Relaxed structures from a DFT study of B on Ga's site next to interstitial F in GaN (P63mc)

They can include metastable forms and reference structures, such as a clean host or a free molecule. Learned potentials proposed many of the starting structures, and made any amorphous part.

A periodic cell (BFGa149N150, net moment 1 μB), relaxed in HSE06:
301
Lattice="15.9242 0 0 -7.9621 13.7908 0 0 0 15.534" pbc="T T T"
Ga 3.179 1.837 0.007
Ga 6.367 1.838 0.019
Ga 9.552 1.844 0.008
Ga 4.78 4.595 0.014
Ga 7.964 4.593 0.008
Ga 3.188 7.356 0.005
Ga 6.375 7.35 0.01
Ga 1.595 10.116 0.005
Ga 4.778 10.114 0.006
Ga 7.96 10.11 0
Ga -6.376 12.869 0
Ga -3.19 12.868 0.007
Ga -0.001 12.876 0.014
Ga 3.183 12.879 0.01
Ga 6.366 12.872 0
N 0.001 1.84 1.945
N 12.736 1.831 1.935
N -1.567 4.609 1.916
N 1.609 4.602 1.948
N 11.164 4.608 1.941
N -3.162 7.372 1.916
N 0.015 7.364 1.946
N 9.546 7.357 1.935
N -4.776 10.114 1.945
N -1.58 10.126 1.948
N 3.186 1.839 1.958
N 6.376 1.843 1.976
N 9.558 1.858 1.967
N 4.796 4.595 1.969
N 7.98 4.592 1.967
N 6.386 7.348 1.968
N 3.198 7.359 1.958
N 1.602 10.124 1.958
N 4.785 10.118 1.961
N 7.963 10.113 1.954
N -6.371 12.871 1.953
N -3.185 12.873 1.958
N 0.007 12.89 1.969
N 3.187 12.89 1.968
N 6.37 12.873 1.954
Ga 12.777 3.675 2.534
Ga 11.163 6.47 2.534
Ga 1.592 0.92 2.588
Ga 4.778 0.921 2.596
Ga 7.974 0.937 2.62
Ga 11.14 0.939 2.615
Ga 14.332 0.923 2.583
Ga 0.016 3.682 2.574
Ga 3.197 3.678 2.592
Ga 6.39 3.68 2.62
Ga 9.579 3.692 2.611
Ga -1.58 6.443 2.569
Ga 1.604 6.44 2.587
Ga 4.788 6.435 2.599
Ga 7.975 6.421 2.615
Ga -3.174 9.207 2.574
Ga 0.009 9.203 2.587
Ga 3.192 9.198 2.594
Ga 6.375 9.19 2.597
Ga 9.557 9.193 2.583
Ga -4.778 11.952 2.588
Ga -1.586 11.964 2.592
Ga 1.597 11.963 2.599
Ga 4.776 11.959 2.597
Ga 7.961 11.952 2.589
N 1.594 0.918 4.541
N 4.777 0.92 4.548
N 14.333 0.922 4.539
N 0.041 3.678 4.522
N 3.213 3.676 4.544
N 12.823 3.667 4.461
N 1.614 6.442 4.539
N -1.567 6.451 4.524
N 11.179 6.514 4.461
N -3.164 9.23 4.522
N 0.016 9.211 4.539
N 3.195 9.2 4.547
N 9.557 9.194 4.539
N -4.779 11.955 4.541
N -1.58 11.978 4.544
N 7.958 11.95 4.543
N 7.986 0.958 4.582
N 11.122 0.96 4.587
N 6.414 3.68 4.583
N 9.636 3.725 4.586
N 4.796 6.433 4.553
N 7.985 6.395 4.587
N 6.376 9.182 4.554
N 1.599 11.97 4.553
N 4.77 11.964 4.554
Ga 11.277 4.672 5.04
Ga 0.005 1.845 5.17
Ga 3.184 1.838 5.181
Ga 6.362 1.835 5.203
Ga 12.746 1.861 5.163
Ga -1.54 4.609 5.16
Ga 1.623 4.601 5.173
Ga 4.803 4.594 5.188
Ga 6.394 7.338 5.196
Ga -3.148 7.395 5.16
Ga 0.025 7.37 5.17
Ga 3.205 7.36 5.182
Ga 9.577 7.35 5.163
Ga -4.77 10.115 5.17
Ga -1.574 10.138 5.173
Ga 1.606 10.129 5.182
Ga 4.786 10.119 5.184
Ga 7.967 10.111 5.177
Ga -6.372 12.87 5.176
Ga -3.186 12.872 5.181
Ga 0.01 12.896 5.188
Ga 3.182 12.902 5.196
Ga 6.369 12.877 5.177
Ga 9.547 1.914 5.28
Ga 8.023 4.554 5.28
N 11.938 5.054 6.797
N -0.005 1.839 7.126
N 3.163 1.833 7.135
N 12.717 1.886 7.121
N -1.418 4.627 7.109
N 1.653 4.608 7.125
N 4.793 4.59 7.14
N 9.584 7.313 7.121
N 0.055 7.387 7.122
N 3.22 7.364 7.135
N -3.072 7.492 7.109
N -4.78 10.11 7.126
N 1.617 10.141 7.135
N 4.792 10.123 7.138
N 7.966 10.101 7.131
N -1.553 10.161 7.125
N -6.383 12.864 7.13
N -3.202 12.856 7.135
N 0.001 12.89 7.14
N 6.361 12.881 7.131
N 6.307 1.803 7.151
N 6.426 7.3 7.151
N 3.165 12.948 7.151
N 9.396 2 7.289
N 8.022 4.38 7.288
F 10.333 4.128 7.548
Ga 12.908 3.712 7.734
Ga -1.538 6.468 7.74
Ga 11.261 6.566 7.734
Ga 1.575 0.909 7.767
Ga 4.732 0.894 7.782
Ga 7.891 0.908 7.81
Ga 14.314 0.931 7.758
Ga 11.084 1.027 7.794
Ga 6.324 3.622 7.81
Ga 0.087 3.675 7.77
Ga 3.205 3.67 7.775
Ga 8.023 6.328 7.794
Ga 1.625 6.444 7.764
Ga 4.8 6.425 7.777
Ga 0.023 9.219 7.764
Ga 3.199 9.203 7.77
Ga 6.384 9.167 7.767
Ga 9.555 9.174 7.758
Ga -3.144 9.271 7.77
Ga -4.796 11.943 7.767
Ga 7.949 11.945 7.765
Ga -1.59 11.974 7.775
Ga 1.594 11.978 7.777
Ga 4.761 11.978 7.767
B 9.191 3.468 7.942
N 9.367 3.57 9.561
N 1.571 0.91 9.721
N 4.738 0.897 9.734
N 11.115 0.93 9.734
N 14.311 0.922 9.711
N -0.007 3.674 9.722
N 3.162 3.667 9.728
N 12.714 3.681 9.669
N -1.591 6.437 9.699
N 1.595 6.435 9.719
N 4.771 6.426 9.73
N 7.955 6.404 9.734
N 11.137 6.413 9.669
N -3.192 9.191 9.722
N 0 9.197 9.719
N 3.184 9.194 9.724
N 6.364 9.181 9.72
N 9.546 9.175 9.711
N -4.797 11.939 9.721
N -1.613 11.939 9.728
N 7.947 11.944 9.719
N 1.58 11.953 9.73
N 4.763 11.954 9.72
N 7.897 0.875 9.754
N 6.298 3.644 9.754
Ga 11.048 4.54 10.217
Ga 12.717 1.845 10.34
Ga -1.61 4.601 10.335
Ga -3.19 7.338 10.335
Ga 9.548 7.334 10.34
Ga 0.001 7.356 10.346
Ga -0.017 1.835 10.353
Ga 3.158 1.83 10.366
Ga 6.322 1.812 10.388
Ga 9.488 1.804 10.35
Ga 1.581 4.598 10.361
Ga 4.741 4.591 10.379
Ga 7.898 4.558 10.35
Ga 6.366 7.343 10.357
Ga 3.184 7.356 10.36
Ga -4.789 10.101 10.353
Ga -1.598 10.103 10.361
Ga 1.592 10.113 10.36
Ga 4.776 10.113 10.355
Ga 7.955 10.103 10.352
Ga -0.024 12.844 10.379
Ga -6.386 12.863 10.357
Ga -3.206 12.854 10.366
Ga 3.172 12.875 10.357
Ga 6.357 12.872 10.352
N 11.102 4.572 12.213
N -0.012 1.835 12.305
N 3.17 1.834 12.32
N 6.348 1.827 12.335
N 9.53 1.83 12.301
N 12.725 1.837 12.293
N -1.609 4.593 12.288
N 1.584 4.597 12.313
N 4.761 4.595 12.329
N 7.942 4.581 12.302
N -3.197 7.343 12.288
N 6.363 7.349 12.311
N 9.545 7.344 12.293
N -0.002 7.355 12.3
N 3.183 7.355 12.314
N -4.788 10.106 12.305
N -1.598 10.107 12.313
N 1.591 10.112 12.314
N 4.775 10.113 12.31
N 7.956 10.107 12.306
N -6.38 12.866 12.31
N -3.197 12.862 12.32
N -0.01 12.86 12.329
N 3.176 12.87 12.311
N 6.361 12.87 12.306
Ga 1.578 0.914 12.947
Ga 11.13 0.92 12.935
Ga 14.318 0.919 12.937
Ga -0.013 3.675 12.932
Ga 9.536 3.667 12.933
Ga 12.709 3.681 12.902
Ga -1.597 6.434 12.923
Ga 1.589 6.436 12.944
Ga 7.954 6.422 12.935
Ga 11.134 6.409 12.902
Ga -3.194 9.185 12.932
Ga -0.002 9.191 12.944
Ga 3.183 9.194 12.949
Ga 6.365 9.188 12.947
Ga 9.547 9.183 12.937
Ga -4.79 11.943 12.947
Ga 7.952 11.947 12.943
Ga 4.769 11.952 12.947
Ga 4.758 0.909 12.962
Ga 7.945 0.91 12.959
Ga 3.172 3.673 12.957
Ga 6.353 3.668 12.959
Ga 4.772 6.434 12.956
Ga -1.603 11.944 12.957
Ga 1.588 11.949 12.956
N 1.587 0.917 14.899
N 4.773 0.917 14.914
N 7.959 0.922 14.912
N 11.136 0.922 14.89
N 14.326 0.919 14.89
N 0.002 3.676 14.884
N 3.186 3.676 14.908
N 6.37 3.674 14.912
N 9.553 3.677 14.888
N 12.732 3.68 14.866
N -1.587 6.44 14.873
N 1.596 6.438 14.897
N 4.78 6.434 14.91
N 7.958 6.426 14.89
N 11.145 6.429 14.866
N -3.186 9.197 14.884
N 0.003 9.197 14.897
N 3.186 9.195 14.903
N 6.368 9.189 14.902
N 9.55 9.19 14.89
N -4.783 11.95 14.899
N 7.956 11.949 14.897
N -1.594 11.955 14.908
N 1.592 11.956 14.91
N 4.772 11.954 14.902
Ga -0.006 1.839 15.527
Ga 12.731 1.838 15.515
Ga -1.591 4.601 15.501
Ga 1.593 4.598 15.53
Ga 11.145 4.596 15.52
Ga 9.549 7.349 15.515
Ga -3.181 7.356 15.501
Ga 0.003 7.357 15.527
Ga -4.78 10.109 15.526
Ga -1.591 10.114 15.53

A periodic cell (BFGa149N150, charge -1), relaxed in HSE06:
301
Lattice="15.9242 0 0 -7.9621 13.7908 0 0 0 15.534" pbc="T T T"
Ga -0.001 1.837 0.008
Ga 3.185 1.839 0.009
Ga 6.369 1.842 0.007
Ga 9.554 1.839 0.009
Ga 12.74 1.837 0.008
Ga -1.593 4.597 0.007
Ga 1.593 4.599 0.008
Ga 4.782 4.612 0.001
Ga 7.957 4.612 0.001
Ga 11.146 4.599 0.008
Ga -3.187 7.355 0.008
Ga 0.002 7.355 0.008
Ga -4.793 10.11 0.001
Ga -1.593 10.114 0.009
Ga 1.608 10.11 0.001
Ga -6.381 12.86 0.001
Ga -3.188 12.87 0.007
Ga 0.002 12.87 0.007
Ga 3.195 12.86 0.001
N 6.369 7.593 1.819
N 4.983 9.995 1.819
N 7.756 9.995 1.819
N 3.197 7.363 1.941
N 9.541 7.363 1.941
N 6.369 12.857 1.941
N -0.004 1.834 1.959
N 3.181 1.841 1.962
N 9.558 1.841 1.962
N 12.743 1.833 1.959
N 6.369 1.85 1.96
N -1.593 4.597 1.959
N 1.595 4.603 1.959
N 11.144 4.603 1.959
N 4.797 4.658 1.957
N 7.942 4.658 1.957
N -3.192 7.355 1.959
N 0.006 7.355 1.959
N -4.84 10.1 1.957
N -1.593 10.109 1.962
N 1.655 10.101 1.957
N -6.413 12.824 1.957
N 3.227 12.824 1.957
N -3.195 12.866 1.96
N 0.009 12.866 1.96
B 6.369 9.194 2.146
Ga 1.58 0.895 2.588
Ga 4.775 0.921 2.594
Ga 7.963 0.921 2.594
Ga 11.159 0.895 2.588
Ga 14.331 0.898 2.593
Ga 0.003 3.676 2.593
Ga 3.2 3.701 2.588
Ga 6.369 3.702 2.591
Ga 9.539 3.701 2.588
Ga 12.735 3.676 2.593
Ga -1.593 6.44 2.593
Ga 1.611 6.447 2.593
Ga 11.128 6.447 2.593
Ga 4.836 6.539 2.571
Ga 7.903 6.539 2.571
Ga -3.213 9.196 2.588
Ga 0.028 9.196 2.588
Ga 3.303 9.194 2.571
Ga 9.436 9.194 2.571
Ga 4.837 11.85 2.571
Ga 7.902 11.85 2.571
Ga -4.798 11.94 2.591
Ga 1.613 11.94 2.591
Ga -1.593 11.95 2.594
F 6.369 9.194 3.502
N 1.589 0.912 4.538
N 4.778 0.919 4.544
N 7.961 0.919 4.544
N 11.15 0.912 4.538
N 14.332 0.902 4.546
N 0.001 3.677 4.545
N 3.19 3.684 4.538
N 6.369 3.683 4.543
N 9.549 3.684 4.538
N 12.738 3.677 4.545
N -1.593 6.438 4.545
N 1.607 6.445 4.546
N 11.132 6.445 4.546
N 4.811 6.467 4.534
N 7.927 6.467 4.534
N -3.193 9.195 4.538
N 0.008 9.195 4.538
N 3.228 9.209 4.534
N 9.511 9.209 4.534
N -4.782 11.95 4.543
N 1.597 11.95 4.543
N 4.786 11.907 4.534
N 7.952 11.907 4.534
N -1.593 11.953 4.544
Ga -0.002 1.832 5.177
Ga 3.182 1.84 5.172
Ga 6.369 1.845 5.18
Ga 9.556 1.84 5.172
Ga 12.741 1.832 5.177
Ga -1.593 4.597 5.179
Ga 1.597 4.602 5.177
Ga 4.781 4.619 5.171
Ga 7.958 4.619 5.171
Ga 11.142 4.602 5.177
Ga -3.192 7.357 5.177
Ga 0.007 7.357 5.177
Ga 3.211 7.371 5.183
Ga 9.527 7.371 5.183
Ga -4.798 10.106 5.171
Ga -1.593 10.111 5.172
Ga 1.613 10.106 5.171
Ga 6.369 12.841 5.183
Ga -6.387 12.858 5.171
Ga -3.19 12.869 5.18
Ga 0.005 12.869 5.18
Ga 3.202 12.858 5.171
Ga 6.369 7.345 5.346
Ga 4.768 10.119 5.346
Ga 7.971 10.119 5.346
N 6.369 9.194 5.662
N 0 1.843 7.131
N 3.186 1.838 7.125
N 6.369 1.837 7.132
N 9.553 1.838 7.125
N 12.739 1.843 7.131
N -1.593 4.597 7.133
N 1.589 4.595 7.131
N 4.759 4.57 7.126
N 7.98 4.57 7.126
N 11.15 4.595 7.131
N -3.181 7.353 7.131
N -0.004 7.353 7.131
N 3.183 7.355 7.142
N 9.556 7.355 7.142
N -4.745 10.111 7.126
N -1.593 10.115 7.125
N 1.56 10.111 7.126
N -6.356 12.901 7.126
N -3.183 12.873 7.132
N -0.002 12.873 7.132
N 3.17 12.901 7.126
N 6.369 12.873 7.142
N 6.369 7.186 7.303
N 4.63 10.198 7.303
N 8.109 10.198 7.303
Ga 6.369 9.194 7.622
Ga 1.598 0.93 7.765
Ga 4.776 0.92 7.765
Ga 7.962 0.92 7.765
Ga 11.141 0.93 7.765
Ga 14.332 0.921 7.765
Ga -0.001 3.679 7.768
Ga 3.179 3.668 7.765
Ga 6.369 3.682 7.76
Ga 9.56 3.668 7.765
Ga 12.74 3.679 7.768
Ga -1.593 6.435 7.768
Ga 1.591 6.435 7.765
Ga 4.749 6.391 7.821
Ga 7.989 6.391 7.821
Ga 11.148 6.435 7.765
Ga -3.173 9.194 7.765
Ga -0.012 9.194 7.765
Ga 3.132 9.193 7.821
Ga 9.607 9.193 7.821
Ga -4.781 11.95 7.76
Ga -1.593 11.952 7.765
Ga 1.596 11.95 7.76
Ga 4.752 11.999 7.821
Ga 7.987 11.999 7.821
N 1.595 0.927 9.723
N 4.776 0.92 9.722
N 7.963 0.92 9.722
N 11.144 0.927 9.723
N 14.332 0.934 9.722
N -0.002 3.679 9.723
N 3.18 3.672 9.723
N 6.369 3.676 9.719
N 9.559 3.672 9.723
N 12.74 3.679 9.723
N -1.593 6.434 9.723
N 1.58 6.429 9.722
N 11.159 6.429 9.722
N -3.177 9.193 9.723
N -0.008 9.193 9.723
N 6.369 9.194 9.68
N -4.776 11.953 9.719
N -1.593 11.951 9.722
N 1.59 11.953 9.719
N 4.747 6.415 9.764
N 7.992 6.415 9.764
N 3.151 9.178 9.764
N 9.588 9.178 9.764
N 4.774 11.989 9.764
N 7.965 11.989 9.764
Ga 6.369 7.359 10.3
Ga 4.78 10.112 10.3
Ga 7.959 10.112 10.3
Ga 0.001 1.841 10.359
Ga 3.184 1.839 10.362
Ga 6.369 1.839 10.355
Ga 9.554 1.839 10.362
Ga 12.738 1.841 10.359
Ga -1.593 4.597 10.359
Ga 1.591 4.595 10.359
Ga 4.774 4.583 10.368
Ga 7.965 4.583 10.368
Ga 11.148 4.595 10.359
Ga 3.168 7.346 10.375
Ga 9.571 7.346 10.375
Ga -3.182 7.355 10.359
Ga -0.003 7.355 10.359
Ga -4.764 10.118 10.368
Ga -1.593 10.113 10.362
Ga 1.578 10.118 10.368
Ga -6.36 12.881 10.368
Ga -3.185 12.872 10.355
Ga -0.001 12.872 10.355
Ga 3.174 12.881 10.368
Ga 6.369 12.891 10.375
N 0.001 1.84 12.316
N 3.185 1.839 12.318
N 6.369 1.836 12.312
N 9.554 1.839 12.318
N 12.737 1.84 12.316
N -1.593 4.597 12.315
N 1.592 4.595 12.316
N 4.776 4.582 12.318
N 7.962 4.582 12.318
N 11.147 4.595 12.316
N 3.173 7.349 12.319
N 6.369 7.34 12.267
N 9.566 7.349 12.319
N -3.183 7.356 12.316
N -0.002 7.356 12.316
N -4.764 10.12 12.318
N -1.593 10.114 12.318
N 1.579 10.12 12.318
N 4.764 10.121 12.267
N 7.975 10.121 12.267
N -6.357 12.88 12.318
N -3.182 12.873 12.312
N -0.003 12.873 12.312
N 3.172 12.88 12.318
N 6.369 12.885 12.319
Ga 6.369 9.194 12.843
Ga 4.778 0.919 12.95
Ga 7.961 0.919 12.95
Ga 4.778 6.433 12.916
Ga 7.96 6.433 12.916
Ga 3.183 9.197 12.916
Ga 9.556 9.197 12.916
Ga -1.593 11.953 12.95
Ga 4.774 11.952 12.916
Ga 7.965 11.952 12.916
Ga 1.593 0.921 12.956
Ga 11.146 0.921 12.956
Ga 14.331 0.924 12.954
Ga 0 3.678 12.951
Ga 3.184 3.676 12.956
Ga 6.369 3.673 12.953
Ga 9.555 3.676 12.956
Ga 12.739 3.678 12.951
Ga -1.593 6.436 12.951
Ga 1.588 6.434 12.954
Ga 11.15 6.434 12.954
Ga -3.184 9.195 12.956
Ga -0.002 9.195 12.956
Ga -4.773 11.955 12.953
Ga 1.588 11.955 12.953
N 6.369 9.194 14.763
N 1.592 0.917 14.911
N 4.778 0.919 14.905
N 7.961 0.919 14.905
N 11.146 0.917 14.911
N 14.331 0.921 14.905
N 0 3.677 14.905
N 3.187 3.679 14.911
N 6.369 3.678 14.906
N 9.552 3.679 14.911
N 12.738 3.677 14.905
N -1.593 6.437 14.905
N 1.591 6.435 14.905
N 4.774 6.434 14.867
N 7.965 6.434 14.867
N 11.148 6.435 14.905
N -3.187 9.196 14.911
N 0.002 9.196 14.911
N 3.182 9.192 14.867
N 9.557 9.192 14.868
N -4.778 11.952 14.906
N -1.593 11.953 14.905
N 1.593 11.952 14.906
N 4.777 11.956 14.867
N 7.962 11.956 14.868
Ga 6.369 7.381 15.436
Ga 4.8 10.101 15.436
Ga 7.939 10.1 15.436
Ga 3.193 7.36 15.519
Ga 9.546 7.36 15.519
Ga 6.369 12.862 15.519

A periodic cell (BFGa149N150, net moment 1 μB), relaxed in DD-r2SCAN (18.4% exact exchange):
301
Lattice="15.8551 0 0 -7.9275 13.7309 0 0 0 15.4707" pbc="T T T"
Ga 3.166 1.829 0.005
Ga 6.34 1.83 0.017
Ga 9.511 1.836 0.007
Ga 4.76 4.575 0.012
Ga 7.931 4.573 0.007
Ga 3.175 7.325 0.003
Ga 6.348 7.319 0.008
Ga 1.588 10.072 0.003
Ga 4.758 10.071 0.004
Ga -6.347 12.813 -0.002
Ga -3.176 12.812 0.005
Ga 0 12.82 0.012
Ga 3.17 12.823 0.008
N 0.001 1.832 1.935
N 3.173 1.831 1.948
N 12.682 1.823 1.924
N -1.559 4.589 1.905
N 1.603 4.582 1.937
N 11.117 4.588 1.931
N -3.148 7.341 1.905
N 0.015 7.332 1.936
N 3.185 7.327 1.948
N 9.505 7.326 1.924
N -4.755 10.07 1.935
N -1.573 10.083 1.937
N 1.596 10.08 1.948
N 7.929 10.07 1.944
N -6.343 12.815 1.943
N -3.17 12.817 1.948
N 6.343 12.817 1.944
N 6.349 1.835 1.966
N 9.518 1.85 1.957
N 4.776 4.575 1.959
N 7.946 4.572 1.957
N 6.359 7.317 1.958
N 4.764 10.074 1.951
N 0.008 12.834 1.959
N 3.174 12.834 1.958
Ga 12.722 3.659 2.521
Ga 11.115 6.442 2.521
Ga 1.585 0.916 2.575
Ga 4.758 0.917 2.584
Ga 7.94 0.933 2.608
Ga 11.092 0.935 2.602
Ga 14.27 0.919 2.571
Ga 0.017 3.666 2.561
Ga 3.184 3.662 2.579
Ga 6.363 3.664 2.608
Ga 9.538 3.676 2.599
Ga -1.572 6.416 2.557
Ga 1.598 6.412 2.574
Ga 4.768 6.408 2.587
Ga 7.941 6.393 2.602
Ga -3.159 9.167 2.561
Ga 0.01 9.163 2.574
Ga 3.178 9.159 2.582
Ga 6.348 9.151 2.585
Ga 9.516 9.153 2.571
Ga -4.757 11.9 2.575
Ga -1.579 11.912 2.579
Ga 1.591 11.911 2.587
Ga 4.756 11.908 2.585
Ga 7.927 11.9 2.577
N 12.769 3.651 4.44
N 11.131 6.487 4.44
N 1.587 0.914 4.52
N 4.757 0.916 4.527
N 14.271 0.919 4.518
N 0.043 3.662 4.501
N 3.2 3.66 4.523
N -1.56 6.423 4.503
N 1.608 6.414 4.519
N 4.776 6.406 4.532
N 6.349 9.143 4.533
N -3.149 9.191 4.501
N 0.016 9.171 4.519
N 3.182 9.161 4.526
N 9.516 9.155 4.518
N -4.757 11.903 4.52
N -1.573 11.927 4.523
N 1.593 11.918 4.532
N 4.75 11.912 4.533
N 7.924 11.899 4.522
N 7.952 0.954 4.562
N 11.075 0.956 4.565
N 6.387 3.664 4.562
N 9.596 3.71 4.567
N 7.951 6.368 4.565
Ga 11.229 4.652 5.017
Ga 0.006 1.837 5.147
Ga 12.691 1.854 5.14
Ga -1.531 4.589 5.137
Ga 0.026 7.338 5.147
Ga 9.536 7.319 5.14
Ga -3.134 7.365 5.137
Ga -4.748 10.071 5.147
Ga 3.171 1.83 5.158
Ga 6.335 1.827 5.18
Ga 1.617 4.582 5.15
Ga 4.783 4.575 5.165
Ga 3.192 7.329 5.159
Ga 6.367 7.307 5.173
Ga -1.566 10.095 5.15
Ga 1.6 10.085 5.159
Ga 4.766 10.075 5.161
Ga 7.933 10.067 5.154
Ga -6.344 12.815 5.153
Ga -3.172 12.816 5.158
Ga 0.011 12.84 5.165
Ga 3.169 12.846 5.173
Ga 6.343 12.822 5.154
Ga 9.507 1.905 5.257
Ga 7.989 4.535 5.257
N 11.888 5.033 6.765
N -0.004 1.831 7.095
N 3.15 1.825 7.104
N 6.281 1.796 7.12
N 12.662 1.878 7.089
N -1.41 4.607 7.078
N 1.647 4.588 7.094
N 4.772 4.57 7.108
N 3.207 7.332 7.104
N 6.399 7.269 7.119
N 9.543 7.281 7.089
N 0.056 7.356 7.09
N -3.057 7.461 7.078
N -4.759 10.066 7.095
N -1.546 10.117 7.094
N 1.611 10.097 7.104
N 4.773 10.079 7.107
N 7.932 10.058 7.099
N -6.355 12.809 7.098
N -3.187 12.801 7.104
N 0.002 12.833 7.108
N 6.334 12.826 7.099
N 3.152 12.892 7.119
N 9.358 1.988 7.255
N 7.985 4.365 7.255
F 10.291 4.112 7.523
Ga 1.569 0.905 7.734
Ga 4.712 0.89 7.749
Ga 14.252 0.927 7.724
Ga 0.088 3.659 7.736
Ga 3.192 3.654 7.742
Ga 12.852 3.697 7.7
Ga -1.53 6.44 7.706
Ga 1.619 6.416 7.73
Ga 4.78 6.398 7.744
Ga 11.213 6.536 7.7
Ga 6.356 9.128 7.734
Ga 9.514 9.133 7.724
Ga -3.13 9.232 7.736
Ga 0.024 9.179 7.73
Ga 3.186 9.163 7.737
Ga -4.775 11.892 7.734
Ga -1.582 11.922 7.742
Ga 1.588 11.926 7.744
Ga 4.741 11.926 7.734
Ga 7.915 11.893 7.732
Ga 7.857 0.903 7.776
Ga 11.037 1.022 7.76
Ga 6.296 3.607 7.776
Ga 7.989 6.301 7.76
B 9.151 3.453 7.91
N 9.326 3.554 9.528
N 12.659 3.665 9.627
N 11.089 6.385 9.627
N 1.564 0.906 9.679
N 4.718 0.894 9.693
N 7.863 0.871 9.713
N 11.067 0.926 9.692
N 14.249 0.918 9.669
N 6.271 3.629 9.713
N -0.006 3.658 9.68
N 3.149 3.651 9.686
N -1.583 6.409 9.657
N 1.588 6.407 9.677
N 4.751 6.398 9.688
N 7.921 6.376 9.692
N 6.337 9.142 9.678
N 9.505 9.135 9.669
N -3.178 9.151 9.68
N 0 9.157 9.677
N 3.17 9.154 9.682
N -4.776 11.887 9.679
N -1.606 11.887 9.686
N 1.574 11.901 9.688
N 4.743 11.902 9.678
N 7.913 11.892 9.677
Ga 10.999 4.52 10.173
Ga -0.017 1.827 10.309
Ga 3.145 1.822 10.323
Ga 6.295 1.804 10.344
Ga 9.447 1.794 10.309
Ga 12.662 1.837 10.296
Ga 7.863 4.539 10.309
Ga -1.603 4.581 10.291
Ga 1.574 4.578 10.318
Ga 4.72 4.571 10.336
Ga -3.176 7.306 10.291
Ga 0.002 7.325 10.302
Ga 3.171 7.324 10.316
Ga 6.339 7.312 10.313
Ga 9.507 7.302 10.296
Ga -4.768 10.057 10.309
Ga -1.591 10.059 10.318
Ga 1.586 10.069 10.316
Ga 4.756 10.069 10.311
Ga 7.921 10.059 10.308
Ga -6.358 12.807 10.313
Ga -3.192 12.798 10.323
Ga -0.023 12.787 10.336
Ga 3.159 12.819 10.313
Ga 6.33 12.816 10.308
N 12.67 1.829 12.241
N -1.602 4.573 12.235
N 11.054 4.552 12.161
N -3.183 7.311 12.235
N -0.001 7.323 12.247
N 9.504 7.312 12.241
N -0.012 1.827 12.252
N 3.157 1.826 12.267
N 6.321 1.819 12.283
N 9.489 1.822 12.251
N 1.577 4.577 12.26
N 4.741 4.575 12.277
N 7.907 4.561 12.251
N 3.17 7.323 12.261
N 6.336 7.317 12.258
N -4.766 10.062 12.252
N -1.59 10.063 12.26
N 1.584 10.069 12.261
N 4.755 10.069 12.258
N 7.922 10.063 12.253
N -6.352 12.81 12.257
N -3.182 12.806 12.267
N -0.01 12.804 12.277
N 3.163 12.814 12.258
N 6.334 12.814 12.253
Ga 12.654 3.665 12.848
Ga 11.086 6.38 12.848
Ga 1.572 0.91 12.893
Ga 4.738 0.905 12.908
Ga 7.911 0.906 12.905
Ga 11.083 0.916 12.881
Ga 14.256 0.915 12.882
Ga -0.013 3.659 12.878
Ga 3.158 3.657 12.903
Ga 6.325 3.652 12.905
Ga 9.495 3.651 12.879
Ga -1.589 6.406 12.868
Ga 1.582 6.408 12.89
Ga 4.752 6.406 12.902
Ga 7.92 6.395 12.881
Ga -3.18 9.145 12.878
Ga 6.338 9.148 12.892
Ga 9.506 9.143 12.882
Ga -0.001 9.152 12.89
Ga 3.17 9.154 12.894
Ga -4.768 11.891 12.893
Ga -1.596 11.892 12.903
Ga 1.581 11.898 12.902
Ga 4.749 11.9 12.892
Ga 7.918 11.895 12.889
N 1.581 0.913 14.836
N 7.925 0.918 14.85
N 11.089 0.918 14.828
N 14.264 0.915 14.827
N 0.003 3.66 14.821
N 3.173 3.66 14.845
N 6.343 3.659 14.85
N 9.512 3.661 14.826
N 12.677 3.665 14.803
N -1.579 6.412 14.81
N 1.59 6.41 14.834
N 4.76 6.406 14.847
N 7.924 6.398 14.828
N 11.097 6.401 14.803
N 6.341 9.149 14.839
N -3.171 9.157 14.821
N 0.004 9.157 14.834
N 3.173 9.156 14.84
N 9.509 9.15 14.827
N -4.762 11.898 14.836
N -1.586 11.903 14.845
N 1.585 11.904 14.847
N 4.751 11.902 14.839
N 7.922 11.897 14.834
N 4.753 0.914 14.851
Ga 12.677 1.83 15.45
Ga -1.583 4.581 15.436
Ga -3.167 7.324 15.436
Ga 9.508 7.318 15.45
Ga -0.005 1.831 15.461
Ga 1.586 4.579 15.465
Ga 11.097 4.577 15.455
Ga 0.004 7.326 15.462
Ga -4.759 10.065 15.461
Ga -1.584 10.07 15.465
Ga 7.926 10.066 15.469
Ga 6.339 12.816 15.469
